Relaxed structures: P63mc GaN(10-10) on 4H SiC(10-10)

2 cells of GaN(10-10) on 1 of SiC(10-10), with [1-210] along [1-210]; the film is strained by −2.9% and −3.4% in the plane and +2.2% along its normal. The learned potential PET-MAD placed the film on the substrate, for up to three pairs of terminations. DFT then relaxed up to 6 Å on each side of the interface, with the rest of the substrate held and the rest of the film rigid, and the same atoms of each slab alone.

The strained slab of P63mc GaN(10-10) alone (28 Ga and 28 N atoms), relaxed in r2SCAN+rVV10:
56
Lattice="3.074 0 0 0 10.0628 0 0 0 32" pbc="T T F"
N 1.097 3.014 7.038
N 1.097 8.045 7.038
Ga 1.097 4.791 7.329
Ga 1.097 9.823 7.329
Ga 2.634 2.453 7.944
Ga 2.634 7.484 7.944
N 2.634 0.545 8.057
N 2.634 5.577 8.057
N 2.634 3.034 9.865
Ga 2.634 4.94 9.933
N 2.634 8.066 9.865
Ga 2.634 9.972 9.933
Ga 1.097 2.454 10.837
Ga 1.097 7.485 10.837
N 1.097 0.532 10.87
N 1.097 5.564 10.87
N 1.096 3.039 12.687
Ga 1.098 4.959 12.701
N 1.096 8.07 12.687
Ga 1.098 9.99 12.701
N 2.635 0.524 13.682
Ga 2.634 2.443 13.667
N 2.635 5.555 13.682
Ga 2.634 7.474 13.667
N 2.633 3.039 15.503
Ga 2.635 4.959 15.518
N 2.633 8.07 15.503
Ga 2.635 9.99 15.518
N 1.098 0.524 16.498
Ga 1.097 2.443 16.483
N 1.098 5.555 16.498
Ga 1.097 7.474 16.483
N 1.096 3.039 18.32
Ga 1.098 4.959 18.334
N 1.096 8.07 18.32
Ga 1.098 9.99 18.334
N 2.635 0.524 19.314
Ga 2.634 2.443 19.3
N 2.635 5.555 19.314
Ga 2.634 7.474 19.3
N 2.635 3.049 21.13
N 2.635 8.08 21.13
Ga 2.636 4.969 21.161
Ga 2.636 10.001 21.161
N 1.098 0.516 22.138
Ga 1.097 2.424 22.063
N 1.098 5.548 22.138
Ga 1.097 7.456 22.063
N 1.099 3.062 23.94
N 1.099 8.093 23.94
Ga 1.1 4.969 24.049
Ga 1.1 10 24.049
Ga 2.636 2.272 24.658
Ga 2.636 7.303 24.658
N 2.637 0.497 24.969
N 2.637 5.528 24.969
